Relaxed structures from a DFT study of the hcp Ru(0001) / D513 Ni2Al3(11-20) junction

They can include metastable forms and reference structures, such as a clean host or a free molecule. Learned potentials proposed many of the starting structures, and made any amorphous part.

The stack (30 Al, 20 Ni and 55 Ru atoms), relaxed in r2SCAN under constraints:
105
Lattice="7.0465 0 0 0.2555 9.7354 0 0 0 32" pbc="T T F"
Ru 3 0.592 6.5
Ru 0.461 1.477 6.5
Ru 4.968 2.362 6.5
Ru 2.429 3.248 6.5
Ru 6.936 4.133 6.5
Ru 4.397 5.018 6.5
Ru 1.858 5.903 6.5
Ru 6.365 6.788 6.5
Ru 3.826 7.673 6.5
Ru 1.287 8.558 6.5
Ru 5.794 9.443 6.5
Ru 4.513 0.883 8.64
Ru 1.973 1.768 8.64
Ru 6.481 2.653 8.64
Ru 3.942 3.538 8.64
Ru 1.403 4.423 8.64
Ru 5.91 5.308 8.64
Ru 3.371 6.193 8.64
Ru 0.832 7.078 8.64
Ru 5.339 7.963 8.64
Ru 2.8 8.848 8.64
Ru 0.261 9.733 8.64
Ru 3.002 0.588 10.77
Ru 0.459 1.475 10.771
Ru 4.965 2.364 10.778
Ru 2.417 3.253 10.782
Ru 6.933 4.139 10.79
Ru 4.388 5.023 10.791
Ru 1.852 5.907 10.796
Ru 6.363 6.787 10.792
Ru 3.825 7.67 10.792
Ru 1.296 8.545 10.784
Ru 5.791 9.435 10.77
Ru 4.52 0.87 12.904
Ru 1.969 1.759 12.893
Ru 6.478 2.647 12.898
Ru 3.922 3.534 12.904
Ru 5.896 5.315 12.939
Ru 3.354 6.205 12.943
Ru 5.332 7.962 12.946
Ru 2.81 8.842 12.95
Ru 0.26 9.716 12.876
Ru 1.394 4.433 12.954
Ru 0.821 7.074 12.951
Ru 3.02 0.647 15.002
Ru 0.467 1.465 14.971
Ru 4.955 2.411 14.985
Ru 2.379 3.224 15.008
Ru 6.869 4.131 15.017
Ru 4.345 4.993 15.029
Ru 1.307 8.594 15.032
Ru 5.823 9.472 15.009
Ru 1.823 5.917 15.075
Ru 6.339 6.795 15.122
Ru 3.822 7.664 15.071
Al 2.857 9.08 17.147
Ni 0.228 0.182 17.175
Al 4.942 1.162 17.176
Al 0.435 2.676 17.181
Ni 5.156 3.664 17.195
Al 2.795 4.491 17.164
Ni 0.423 5.134 17.22
Al 0.569 7.498 17.239
Ni 5.235 8.436 17.206
Al 5.096 6.071 17.25
Ni 3.806 0.191 19.148
Al 1.494 1.189 19.154
Al 3.894 2.65 19.161
Ni 1.585 3.648 19.156
Al 6.3 4.346 19.194
Ni 3.966 5.06 19.2
Al 1.651 6.065 19.226
Al 4.002 7.512 19.222
Ni 1.687 8.517 19.192
Al 6.397 9.229 19.187
Ni 0.3 0.201 21.175
Al 5.032 1.2 21.164
Al 0.362 2.638 21.166
Ni 5.094 3.638 21.178
Al 2.764 4.34 21.178
Ni 0.437 5.064 21.186
Al 5.169 6.063 21.183
Al 0.479 7.514 21.18
Ni 5.213 8.512 21.185
Al 2.886 9.237 21.175
Ni 3.825 0.197 23.162
Al 1.51 1.198 23.162
Al 3.883 2.643 23.162
Ni 1.569 3.644 23.162
Al 6.284 4.354 23.162
Ni 3.952 5.065 23.162
Al 1.638 6.066 23.162
Al 4.011 7.51 23.162
Ni 1.696 8.511 23.162
Al 6.411 9.222 23.162
Ni 0.301 0.197 25.155
Al 5.033 1.198 25.155
Al 0.36 2.643 25.155
Ni 5.092 3.644 25.155
Al 2.76 4.354 25.155
Ni 0.429 5.065 25.155
Al 5.161 6.066 25.155
Al 0.488 7.51 25.155
Ni 5.22 8.511 25.155
Al 2.888 9.222 25.155

The stack (30 Al, 20 Ni and 55 Ru atoms), relaxed in r2SCAN under constraints:
105
Lattice="7.0465 0 0 0.2555 9.7354 0 0 0 32" pbc="T T F"
Ru 3 0.592 6.5
Ru 0.461 1.477 6.5
Ru 4.968 2.362 6.5
Ru 2.429 3.248 6.5
Ru 6.936 4.133 6.5
Ru 4.397 5.018 6.5
Ru 1.858 5.903 6.5
Ru 6.365 6.788 6.5
Ru 3.826 7.673 6.5
Ru 1.287 8.558 6.5
Ru 5.794 9.443 6.5
Ru 4.513 0.883 8.64
Ru 1.973 1.768 8.64
Ru 6.481 2.653 8.64
Ru 3.942 3.538 8.64
Ru 1.403 4.423 8.64
Ru 5.91 5.308 8.64
Ru 3.371 6.193 8.64
Ru 0.832 7.078 8.64
Ru 5.339 7.963 8.64
Ru 2.8 8.848 8.64
Ru 0.261 9.733 8.64
Ru 3.002 0.592 10.779
Ru 0.455 1.476 10.783
Ru 4.974 2.358 10.784
Ru 2.421 3.249 10.78
Ru 6.93 4.133 10.785
Ru 4.39 5.016 10.788
Ru 1.852 5.903 10.792
Ru 6.36 6.781 10.787
Ru 3.821 7.669 10.783
Ru 1.287 8.552 10.782
Ru 5.794 9.443 10.779
Ru 4.527 0.866 12.916
Ru 1.967 1.756 12.906
Ru 3.928 3.527 12.91
Ru 1.383 4.428 12.921
Ru 5.887 5.311 12.929
Ru 3.347 6.199 12.935
Ru 0.814 7.072 12.929
Ru 5.333 7.964 12.9
Ru 2.806 8.843 12.921
Ru 0.262 9.727 12.914
Ru 6.494 2.648 12.96
Ru 3.015 0.647 15.018
Ru 0.489 1.435 15.043
Ru 4.979 2.38 14.994
Ru 2.395 3.254 14.983
Ru 4.35 4.973 15.03
Ru 1.818 5.912 15.046
Ru 6.308 6.811 15.047
Ru 3.802 7.684 15.023
Ru 1.306 8.554 15.027
Ru 5.81 9.449 15.024
Ru 6.885 4.174 15.051
Al 4.85 1.045 17.193
Ni 2.531 2.038 17.195
Al 0.2 2.801 17.173
Ni 4.922 3.558 17.21
Al 2.587 4.535 17.206
Al 5.1 5.964 17.228
Ni 2.691 6.969 17.204
Al 0.333 7.634 17.184
Ni 5.013 8.338 17.189
Al 2.612 9.343 17.211
Al 1.322 1.085 19.204
Ni 6.044 2.078 19.166
Al 3.724 2.789 19.175
Ni 1.408 3.501 19.17
Al 6.134 4.496 19.215
Al 1.458 5.952 19.197
Ni 6.195 6.948 19.21
Al 3.856 7.663 19.2
Ni 1.513 8.37 19.204
Al 6.248 9.363 19.182
Al 4.846 1.077 21.174
Ni 2.534 2.08 21.187
Al 0.204 2.788 21.176
Ni 4.919 3.498 21.187
Al 2.608 4.501 21.177
Al 4.972 5.946 21.187
Ni 2.661 6.945 21.189
Al 0.331 7.661 21.194
Ni 5.049 8.372 21.188
Al 2.736 9.371 21.185
Al 1.326 1.078 23.171
Ni 6.058 2.079 23.171
Al 3.727 2.79 23.171
Ni 1.395 3.5 23.171
Al 6.127 4.501 23.171
Al 1.454 5.946 23.171
Ni 6.186 6.947 23.171
Al 3.854 7.657 23.171
Ni 1.523 8.368 23.171
Al 6.255 9.369 23.171
Al 4.849 1.078 25.163
Ni 2.535 2.079 25.163
Al 0.203 2.79 25.163
Ni 4.918 3.5 25.163
Al 2.604 4.501 25.163
Al 4.977 5.946 25.163
Ni 2.662 6.947 25.163
Al 0.331 7.657 25.163
Ni 5.046 8.368 25.163
Al 2.731 9.369 25.163

The stack (30 Al, 20 Ni and 55 Ru atoms), relaxed in r2SCAN under constraints:
105
Lattice="7.0465 0 0 0.2555 9.7354 0 0 0 32" pbc="T T F"
Ru 3 0.592 6.5
Ru 0.461 1.477 6.5
Ru 4.968 2.362 6.5
Ru 2.429 3.248 6.5
Ru 6.936 4.133 6.5
Ru 4.397 5.018 6.5
Ru 1.858 5.903 6.5
Ru 6.365 6.788 6.5
Ru 3.826 7.673 6.5
Ru 1.287 8.558 6.5
Ru 5.794 9.443 6.5
Ru 4.513 0.883 8.64
Ru 1.973 1.768 8.64
Ru 6.481 2.653 8.64
Ru 3.942 3.538 8.64
Ru 1.403 4.423 8.64
Ru 5.91 5.308 8.64
Ru 3.371 6.193 8.64
Ru 0.832 7.078 8.64
Ru 5.339 7.963 8.64
Ru 2.8 8.848 8.64
Ru 0.261 9.733 8.64
Ru 2.993 0.6 10.796
Ru 0.457 1.478 10.794
Ru 4.966 2.363 10.793
Ru 2.435 3.237 10.781
Ru 6.931 4.127 10.775
Ru 4.406 5.009 10.776
Ru 1.854 5.902 10.77
Ru 6.367 6.789 10.775
Ru 3.82 7.677 10.782
Ru 1.281 8.559 10.785
Ru 5.785 9.443 10.787
Ru 7.033 0.001 12.923
Ru 4.497 0.888 12.934
Ru 1.96 1.77 12.949
Ru 6.472 2.649 12.944
Ru 3.948 3.525 12.945
Ru 1.405 4.413 12.88
Ru 5.925 5.31 12.936
Ru 3.369 6.179 12.882
Ru 0.831 7.069 12.915
Ru 5.332 7.954 12.906
Ru 2.784 8.864 12.935
Ru 2.433 3.278 15.035
Ru 6.962 4.141 15.003
Ru 4.415 5.07 15.008
Ru 1.892 5.881 14.99
Ru 6.379 6.846 15.038
Ru 3.802 7.641 14.983
Ru 1.248 8.582 14.989
Ru 5.716 9.438 15.008
Ru 2.958 0.597 15.077
Ru 0.421 1.453 15.139
Ru 4.96 2.348 15.06
Al 3.911 3.735 17.129
Al 6.22 5.477 17.137
Al 1.526 7.158 17.133
Al 4.182 8.876 17.139
Al 6.187 0.64 17.24
Al 1.638 2.202 17.238
Ni 6.307 3.058 17.189
Ni 1.516 4.625 17.183
Ni 1.774 9.584 17.213
Ni 3.891 6.306 17.251
Ni 5.054 4.629 19.118
Ni 2.857 8.045 19.082
Al 2.708 0.745 19.215
Al 5.051 2.191 19.188
Ni 2.721 3.188 19.195
Al 0.365 3.896 19.179
Al 2.671 5.589 19.194
Al 5.141 7.073 19.22
Al 0.541 8.853 19.17
Ni 5.255 9.489 19.217
Ni 6.37 8.053 21.131
Al 6.186 0.753 21.189
Al 1.502 2.192 21.167
Ni 6.232 3.202 21.163
Al 3.908 3.915 21.172
Ni 1.57 4.617 21.17
Al 6.315 5.613 21.168
Al 1.63 7.067 21.17
Al 4.027 8.761 21.175
Ni 1.716 9.479 21.173
Al 2.656 0.747 23.153
Al 5.029 2.192 23.153
Ni 2.715 3.193 23.153
Al 0.383 3.903 23.153
Ni 5.098 4.614 23.153
Al 2.784 5.615 23.153
Al 5.157 7.059 23.153
Ni 2.842 8.06 23.153
Al 0.511 8.771 23.153
Ni 5.226 9.482 23.153
Al 6.179 0.747 25.146
Al 1.506 2.192 25.146
Ni 6.238 3.193 25.146
Al 3.906 3.903 25.146
Ni 1.575 4.614 25.146
Al 6.307 5.615 25.146
Al 1.634 7.059 25.146
Ni 6.366 8.06 25.146
Al 4.034 8.771 25.146
Ni 1.703 9.482 25.146

The stack (27 Al, 18 Ni and 54 Ru atoms), relaxed in r2SCAN under constraints:
99
Lattice="7.0465 0 0 0.2555 9.7354 0 0 0 32" pbc="T T F"
Ru 3 0.592 6.5
Ru 0.461 1.477 6.5
Ru 4.968 2.362 6.5
Ru 2.429 3.248 6.5
Ru 6.936 4.133 6.5
Ru 4.397 5.018 6.5
Ru 1.858 5.903 6.5
Ru 6.365 6.788 6.5
Ru 3.826 7.673 6.5
Ru 1.287 8.558 6.5
Ru 5.794 9.443 6.5
Ru 4.513 0.883 8.64
Ru 1.973 1.768 8.64
Ru 6.481 2.653 8.64
Ru 3.942 3.538 8.64
Ru 1.403 4.423 8.64
Ru 5.91 5.308 8.64
Ru 3.371 6.193 8.64
Ru 0.832 7.078 8.64
Ru 5.339 7.963 8.64
Ru 2.8 8.848 8.64
Ru 0.261 9.733 8.64
Ru 3 0.59 10.782
Ru 0.456 1.484 10.796
Ru 4.954 2.362 10.78
Ru 2.426 3.261 10.779
Ru 6.939 4.135 10.776
Ru 4.392 5.016 10.79
Ru 1.869 5.887 10.785
Ru 6.356 6.783 10.777
Ru 3.826 7.674 10.783
Ru 1.288 8.558 10.761
Ru 5.784 9.446 10.773
Ru 0 0.001 12.879
Ru 4.508 0.9 12.933
Ru 1.963 1.79 12.897
Ru 6.465 2.668 12.892
Ru 5.903 5.301 12.918
Ru 3.378 6.188 12.947
Ru 0.828 7.06 12.865
Ru 5.346 7.953 12.921
Ru 2.78 8.851 12.909
Ru 3.922 3.55 12.957
Ru 1.391 4.411 12.961
Ru 2.991 0.54 15.028
Al 0.444 1.534 15.024
Ru 1.858 5.981 15.037
Ru 6.401 6.769 15.017
Ru 3.83 7.762 15.007
Ru 1.262 8.516 14.953
Ru 5.76 9.452 15.036
Ru 4.924 2.381 15.074
Ru 2.405 3.315 15.098
Ru 6.911 4.196 15.098
Ru 4.396 5.017 15.077
Al 3.369 1.921 17.068
Al 1.512 9.632 17.09
Al 5.805 0.908 17.185
Al 1.209 4.809 17.218
Al 3.587 6.574 17.198
Al 6.024 8.055 17.183
Al 5.797 3.426 17.272
Ni 1.211 7.229 17.301
Ni 0.975 2.356 17.393
Ni 3.558 4.218 17.403
Ni 5.93 5.703 17.366
Ni 3.897 9.174 17.364
Al 2.34 0.861 19.168
Ni 4.571 2.425 19.246
Ni 0.276 8.978 19.197
Al 2.329 3.396 19.322
Ni 7.06 4.071 19.311
Ni 2.389 5.742 19.29
Ni 4.819 7.392 19.253
Al 2.512 8.063 19.266
Al 4.768 4.938 19.401
Al 7.1 6.513 19.373
Al 4.778 0.021 19.49
Al 6.907 1.678 19.462
Al 1.111 0.125 21.348
Al 3.484 1.569 21.348
Ni 1.17 2.57 21.348
Al 5.885 3.281 21.348
Ni 3.553 3.992 21.348
Al 1.239 4.992 21.348
Al 3.612 6.437 21.348
Ni 1.297 7.438 21.348
Al 6.013 8.149 21.348
Ni 3.681 8.859 21.348
Al 4.634 0.125 23.34
Al 7.008 1.569 23.34
Ni 4.693 2.57 23.34
Al 2.362 3.281 23.34
Ni 7.077 3.992 23.34
Al 4.762 4.992 23.34
Al 7.135 6.437 23.34
Ni 4.821 7.438 23.34
Al 2.489 8.149 23.34
Ni 7.204 8.859 23.34

The stack (30 Al, 20 Ni and 55 Ru atoms), relaxed in r2SCAN under constraints:
105
Lattice="7.0465 0 0 0.2555 9.7354 0 0 0 32" pbc="T T F"
Ru 3 0.592 6.5
Ru 0.461 1.477 6.5
Ru 4.968 2.362 6.5
Ru 2.429 3.248 6.5
Ru 6.936 4.133 6.5
Ru 4.397 5.018 6.5
Ru 1.858 5.903 6.5
Ru 6.365 6.788 6.5
Ru 3.826 7.673 6.5
Ru 1.287 8.558 6.5
Ru 5.794 9.443 6.5
Ru 4.513 0.883 8.64
Ru 1.973 1.768 8.64
Ru 6.481 2.653 8.64
Ru 3.942 3.538 8.64
Ru 1.403 4.423 8.64
Ru 5.91 5.308 8.64
Ru 3.371 6.193 8.64
Ru 0.832 7.078 8.64
Ru 5.339 7.963 8.64
Ru 2.8 8.848 8.64
Ru 0.261 9.733 8.64
Ru 2.998 0.587 10.782
Ru 0.459 1.472 10.779
Ru 4.967 2.358 10.782
Ru 2.428 3.242 10.768
Ru 6.925 4.131 10.777
Ru 4.4 5.011 10.779
Ru 1.85 5.904 10.779
Ru 6.358 6.793 10.781
Ru 3.818 7.674 10.79
Ru 1.28 8.554 10.788
Ru 5.786 9.445 10.794
Ru 4.483 0.882 12.939
Ru 1.984 1.756 12.907
Ru 6.475 2.644 12.926
Ru 3.933 3.533 12.916
Ru 1.402 4.407 12.882
Ru 5.906 5.317 12.934
Ru 3.366 6.176 12.904
Ru 0.817 7.078 12.93
Ru 5.318 7.971 12.941
Ru 2.782 8.865 12.938
Ru 7.291 9.727 12.927
Ru 0.496 1.46 15.004
Ru 4.955 2.378 15.021
Ru 2.418 3.262 15.039
Ru 6.948 4.139 15.004
Ru 4.408 5.017 14.994
Ru 1.858 5.877 14.976
Ru 6.323 6.823 15.044
Ru 3.765 7.64 15.016
Ru 1.27 8.535 15.047
Ru 2.984 0.591 15.108
Ru 5.754 9.465 15.054
Al 6.668 2.662 17.057
Al 6.448 5.43 17.149
Al 0.294 9.732 17.101
Ni 4.533 1.179 17.202
Ni 1.966 1.96 17.178
Al 3.955 3.568 17.223
Ni 1.7 4.555 17.166
Ni 4.118 6.167 17.201
Al 1.777 7.132 17.183
Al 4.614 8.54 17.163
Al 2.93 0.671 19.049
Ni 5.343 4.604 19.129
Ni 0.536 1.173 19.167
Al 0.787 3.609 19.224
Al 3.004 5.374 19.16
Ni 0.686 6.047 19.163
Al 5.385 7.021 19.224
Ni 5.534 9.478 19.18
Al 5.317 2.186 19.321
Al 0.688 8.439 19.392
Ni 2.005 9.495 21.133
Al 6.436 0.486 21.202
Ni 4.087 1.181 21.18
Al 1.783 2.166 21.215
Al 4.13 3.637 21.182
Ni 1.843 4.62 21.186
Al 6.552 5.32 21.163
Ni 4.219 6.045 21.181
Al 1.946 7.033 21.218
Al 4.296 8.509 21.155
Al 2.905 0.466 23.168
Ni 0.574 1.177 23.168
Al 5.305 2.178 23.168
Al 0.632 3.622 23.168
Ni 5.364 4.623 23.168
Al 3.033 5.334 23.168
Ni 0.701 6.044 23.168
Al 5.433 7.045 23.168
Al 0.76 8.49 23.168
Ni 5.492 9.491 23.168
Al 6.428 0.466 25.161
Ni 4.097 1.177 25.161
Al 1.782 2.178 25.161
Al 4.156 3.622 25.161
Ni 1.841 4.623 25.161
Al 6.556 5.334 25.161
Ni 4.225 6.044 25.161
Al 1.91 7.045 25.161
Al 4.283 8.49 25.161
Ni 1.969 9.491 25.161

The stack (30 Al, 20 Ni and 55 Ru atoms), relaxed in r2SCAN under constraints:
105
Lattice="7.0465 0 0 0.2555 9.7354 0 0 0 32" pbc="T T F"
Ru 3 0.592 6.5
Ru 0.461 1.477 6.5
Ru 4.968 2.362 6.5
Ru 2.429 3.248 6.5
Ru 6.936 4.133 6.5
Ru 4.397 5.018 6.5
Ru 1.858 5.903 6.5
Ru 6.365 6.788 6.5
Ru 3.826 7.673 6.5
Ru 1.287 8.558 6.5
Ru 5.794 9.443 6.5
Ru 4.513 0.883 8.64
Ru 1.973 1.768 8.64
Ru 6.481 2.653 8.64
Ru 3.942 3.538 8.64
Ru 1.403 4.423 8.64
Ru 5.91 5.308 8.64
Ru 3.371 6.193 8.64
Ru 0.832 7.078 8.64
Ru 5.339 7.963 8.64
Ru 2.8 8.848 8.64
Ru 0.261 9.733 8.64
Ru 2.995 0.592 10.773
Ru 0.453 1.481 10.786
Ru 4.975 2.362 10.782
Ru 2.419 3.253 10.787
Ru 6.933 4.136 10.783
Ru 4.389 5.015 10.79
Ru 1.85 5.898 10.786
Ru 6.357 6.782 10.784
Ru 3.822 7.669 10.781
Ru 1.285 8.554 10.777
Ru 5.791 9.449 10.771
Ru 4.506 0.883 12.908
Ru 1.967 1.762 12.901
Ru 6.487 2.665 12.95
Ru 3.93 3.527 12.919
Ru 5.891 5.315 12.941
Ru 3.347 6.194 12.922
Ru 0.81 7.067 12.892
Ru 5.329 7.961 12.901
Ru 2.802 8.84 12.92
Ru 0.259 9.732 12.92
Ru 1.397 4.429 12.973
Ru 2.977 0.619 15.025
Ru 0.48 1.476 15.039
Ru 4.986 2.385 14.999
Ru 2.442 3.204 15.047
Ru 4.342 5.005 15.015
Ru 3.845 7.637 15.022
Ru 1.29 8.515 15
Ru 5.768 9.451 14.98
Ru 6.904 4.174 15.058
Ru 1.818 5.944 15.05
Ru 6.313 6.818 15.079
Al 0.327 9.609 17.048
Al 4.563 1.021 17.125
Al 2.342 4.593 17.149
Al 2.782 8.707 17.099
Al 7.011 2.751 17.179
Ni 4.694 3.552 17.205
Ni 0.561 7.131 17.169
Ni 5.192 8.311 17.216
Ni 2.201 1.728 17.273
Al 5.149 5.955 17.251
Ni 3.512 0.071 19.124
Ni 1.295 3.519 19.149
Al 3.605 2.545 19.199
Al 5.98 4.128 19.214
Ni 3.696 4.964 19.17
Al 1.331 5.993 19.206
Al 3.782 7.37 19.224
Ni 1.441 8.432 19.168
Al 1.205 1.088 19.338
Al 6.12 8.968 19.263
Ni 0.152 4.943 21.15
Ni 0.019 0.078 21.196
Al 4.74 1.067 21.166
Al 7.102 2.53 21.239
Ni 4.795 3.506 21.209
Al 2.479 4.245 21.177
Al 4.885 5.929 21.192
Al 0.214 7.387 21.219
Ni 4.929 8.382 21.216
Al 2.61 9.074 21.192
Ni 3.544 0.072 23.18
Al 1.229 1.073 23.18
Al 3.602 2.518 23.18
Ni 1.288 3.519 23.18
Al 6.003 4.229 23.18
Ni 3.672 4.94 23.18
Al 1.357 5.941 23.18
Al 3.73 7.386 23.18
Ni 1.416 8.386 23.18
Al 6.131 9.097 23.18
Ni 0.021 0.072 25.173
Al 4.752 1.073 25.173
Al 0.079 2.518 25.173
Ni 4.811 3.519 25.173
Al 2.48 4.229 25.173
Ni 0.148 4.94 25.173
Al 4.88 5.941 25.173
Al 0.207 7.386 25.173
Ni 4.939 8.386 25.173
Al 2.607 9.097 25.173

One of the parted halves (55 Ru atoms), relaxed in r2SCAN with the first 22 atoms held:
55
Lattice="7.0465 0 0 0.2555 9.7354 0 0 0 32" pbc="T T F"
Ru 3 0.592 6.5
Ru 0.461 1.477 6.5
Ru 4.968 2.362 6.5
Ru 2.429 3.248 6.5
Ru 6.936 4.133 6.5
Ru 4.397 5.018 6.5
Ru 1.858 5.903 6.5
Ru 6.365 6.788 6.5
Ru 3.826 7.673 6.5
Ru 1.287 8.558 6.5
Ru 5.794 9.443 6.5
Ru 4.513 0.883 8.64
Ru 1.973 1.768 8.64
Ru 6.481 2.653 8.64
Ru 3.942 3.538 8.64
Ru 1.403 4.423 8.64
Ru 5.91 5.308 8.64
Ru 3.371 6.193 8.64
Ru 0.832 7.078 8.64
Ru 5.339 7.963 8.64
Ru 2.8 8.848 8.64
Ru 0.261 9.733 8.64
Ru 2.998 0.592 10.78
Ru 0.459 1.477 10.78
Ru 4.966 2.362 10.78
Ru 2.427 3.247 10.779
Ru 6.935 4.132 10.779
Ru 4.396 5.017 10.779
Ru 1.856 5.902 10.78
Ru 6.364 6.787 10.78
Ru 3.825 7.673 10.779
Ru 1.286 8.557 10.779
Ru 5.793 9.442 10.779
Ru 4.511 0.883 12.936
Ru 1.971 1.768 12.936
Ru 6.479 2.653 12.936
Ru 3.94 3.538 12.935
Ru 1.401 4.423 12.936
Ru 5.908 5.309 12.936
Ru 3.369 6.194 12.936
Ru 0.83 7.078 12.935
Ru 5.337 7.963 12.936
Ru 2.798 8.848 12.936
Ru 0.259 9.733 12.936
Ru 2.989 0.597 14.996
Ru 0.451 1.483 14.997
Ru 4.959 2.368 14.997
Ru 2.422 3.252 14.997
Ru 6.927 4.137 14.996
Ru 4.387 5.023 14.997
Ru 1.848 5.908 14.996
Ru 6.357 6.793 14.997
Ru 3.818 7.678 14.997
Ru 1.278 8.562 14.997
Ru 5.786 9.448 14.996

One of the parted halves (30 Al and 20 Ni atoms), relaxed in r2SCAN with the first 20 atoms held:
50
Lattice="7.0465 0 0 0.2555 9.7354 0 0 0 32" pbc="T T F"
Ni 3.825 0.197 23.162
Al 1.51 1.198 23.162
Al 3.883 2.643 23.162
Ni 1.569 3.644 23.162
Al 6.284 4.354 23.162
Ni 3.952 5.065 23.162
Al 1.638 6.066 23.162
Al 4.011 7.51 23.162
Ni 1.696 8.511 23.162
Al 6.411 9.222 23.162
Ni 0.301 0.197 25.155
Al 5.033 1.198 25.155
Al 0.36 2.643 25.155
Ni 5.092 3.644 25.155
Al 2.76 4.354 25.155
Ni 0.429 5.065 25.155
Al 5.161 6.066 25.155
Al 0.488 7.51 25.155
Ni 5.22 8.511 25.155
Al 2.888 9.222 25.155
Al 5.079 1.212 17.204
Al 0.313 2.628 17.204
Al 2.76 4.353 17.165
Al 5.208 6.079 17.204
Al 0.44 7.496 17.204
Al 2.888 9.222 17.165
Ni 0.285 0.168 17.272
Ni 5.107 3.671 17.272
Ni 0.413 5.036 17.272
Ni 5.235 8.539 17.272
Ni 3.81 0.208 19.204
Al 1.509 1.195 19.152
Al 3.885 2.646 19.153
Ni 1.583 3.632 19.204
Al 6.284 4.354 19.205
Ni 3.938 5.076 19.204
Al 1.636 6.062 19.152
Al 4.012 7.514 19.152
Ni 1.711 8.5 19.204
Al 6.411 9.222 19.205
Ni 0.304 0.199 21.18
Al 5.03 1.204 21.171
Al 0.363 2.636 21.171
Ni 5.089 3.641 21.18
Al 2.76 4.355 21.176
Ni 0.431 5.067 21.18
Al 5.158 6.072 21.171
Al 0.491 7.504 21.171
Ni 5.217 8.509 21.18
Al 2.888 9.221 21.177
